Relaxed structures: Fm-3m Au(111) on I41/amd YPO4(110)

4 cells of Au(111) on 1 of YPO4(110), with [1-10] along [1-1-1]; the film is strained by +3.6% and −3.7% in the plane and +0.1% along its normal. The learned potential PET-MAD placed the film on the substrate, for up to three pairs of terminations. DFT then relaxed up to 6 Å on each side of the interface, with the rest of the substrate held and the rest of the film rigid, and the same atoms of each slab alone.

The interface (20 Au, 32 O, 8 P and 8 Y atoms), relaxed in r2SCAN+rVV10:
68
Lattice="5.7099 0 0 -2.5345 5.1166 0 0 0 44.8" pbc="T T F"
O 4.504 1.251 7.092
O -1.315 3.855 7.081
P 4.443 2.556 7.885
Y 0.317 5.115 8.088
O 3.165 2.28 8.776
O 0.002 2.838 8.787
O 1.24 0.347 9.599
O 1.929 4.772 9.604
P 5.708 0.001 10.444
Y 1.588 2.558 10.415
O -0.208 1.264 11.293
O 3.384 3.852 11.29
O 2.641 1.261 12.011
O 0.535 3.855 12.011
P 2.855 0 12.867
Y -1.267 2.558 12.867
O 4.082 0.364 13.718
O -0.907 4.753 13.718
O 0.36 2.194 14.442
O 2.815 2.922 14.442
Y 0 0 15.293
P 1.588 2.558 15.293
O 1.806 1.297 16.144
O 1.369 3.82 16.144
O 4.661 1.297 16.868
O -1.486 3.82 16.868
Y 2.855 0 17.719
P -1.267 2.558 17.719
O 3.215 2.194 18.57
O -0.04 2.922 18.57
O 1.227 0.364 19.294
O 1.948 4.753 19.294
P 0 0 20.145
Y 1.588 2.558 20.145
O -0.219 1.264 20.995
O 3.394 3.852 20.995
O 2.628 1.261 21.743
O 0.547 3.856 21.743
P 2.854 0 22.599
Y -1.268 2.558 22.569
O 4.09 0.373 23.444
O -0.916 4.744 23.443
O 0.329 2.186 24.157
O 2.845 2.932 24.157
Y 5.709 0.001 25.015
P 1.587 2.559 25
O 1.79 1.272 25.805
O 1.385 3.845 25.806
Au 5.049 1.283 28.1
Au 3.788 3.857 28.102
Au 2.218 1.269 28.217
Au 0.906 3.82 28.215
Au 0.8 0.382 30.517
Au 3.662 0.386 30.523
Au -0.462 2.94 30.516
Au 2.4 2.944 30.52
Au 0.963 2.064 32.853
Au 3.818 2.064 32.853
Au -0.304 4.623 32.853
Au 2.551 4.623 32.853
Au -0.506 1.2 35.225
Au 2.349 1.2 35.225
Au -1.773 3.759 35.225
Au 1.082 3.759 35.225
Au 0.885 0.338 37.655
Au 3.74 0.338 37.655
Au -0.382 2.896 37.655
Au 2.473 2.896 37.655

The slab of I41/amd YPO4(110) alone (32 O, 8 P and 8 Y atoms), relaxed in r2SCAN+rVV10:
48
Lattice="5.7099 0 0 -2.5345 5.1166 0 0 0 32" pbc="T T F"
O 4.504 1.251 6.589
O -1.315 3.855 6.578
P 4.443 2.556 7.381
Y 0.317 5.115 7.585
O 3.165 2.28 8.272
O 0.002 2.838 8.284
O 1.24 0.347 9.095
O 1.929 4.772 9.101
P 5.708 0.001 9.941
Y 1.588 2.558 9.912
O -0.208 1.264 10.79
O 3.384 3.852 10.786
O 2.641 1.261 11.507
O 0.535 3.855 11.508
P 2.855 0 12.364
Y -1.267 2.558 12.364
O 4.082 0.364 13.215
O -0.907 4.753 13.215
O 0.36 2.194 13.939
O 2.815 2.922 13.939
Y 0 0 14.79
P 1.588 2.558 14.79
O 1.806 1.297 15.641
O 1.369 3.82 15.641
O 4.661 1.297 16.364
O -1.486 3.82 16.364
Y 2.855 0 17.215
P -1.267 2.558 17.215
O 3.215 2.194 18.066
O -0.04 2.922 18.066
O 1.227 0.364 18.79
O 1.948 4.753 18.79
P 0 0 19.641
Y 1.588 2.558 19.641
O -0.215 1.264 20.496
O 3.391 3.853 20.496
O 2.645 1.265 21.218
O 0.531 3.851 21.218
P 2.855 0 22.064
Y -1.267 2.558 22.089
O 4.099 0.346 22.909
O -0.924 4.771 22.908
O 0.312 2.281 23.719
O 2.863 2.836 23.718
Y 0 0 24.433
P 1.588 2.558 24.61
O 1.64 1.257 25.411
O 1.537 3.859 25.412

The strained slab of Fm-3m Au(111) alone (20 Au atoms), relaxed in r2SCAN+rVV10:
20
Lattice="5.7099 0 0 -2.5345 5.1166 0 0 0 23.04" pbc="T T F"
Au 2.163 1.311 6.831
Au 5.018 1.312 6.83
Au 0.895 3.869 6.831
Au 3.75 3.87 6.83
Au 0.762 0.407 9.193
Au 3.617 0.407 9.193
Au -0.506 2.965 9.194
Au 2.349 2.966 9.193
Au 0.923 2.077 11.524
Au 3.778 2.077 11.524
Au -0.344 4.635 11.524
Au 2.511 4.635 11.524
Au -0.546 1.213 13.895
Au 2.309 1.213 13.895
Au -1.813 3.771 13.895
Au 1.041 3.771 13.895
Au 0.845 0.351 16.326
Au 3.7 0.351 16.326
Au -0.422 2.909 16.326
Au 2.433 2.909 16.326
